Relaxed crystal structures

VO2 (P42/mnm), relaxed in SCAN:
{"group": "P4_2/mnm", "cell": {"a": 4.455, "c": 2.949}, "sites": [["V", "2a", 0, 0, 0], ["O", "4f", 0.294, 0.294, 0]]}
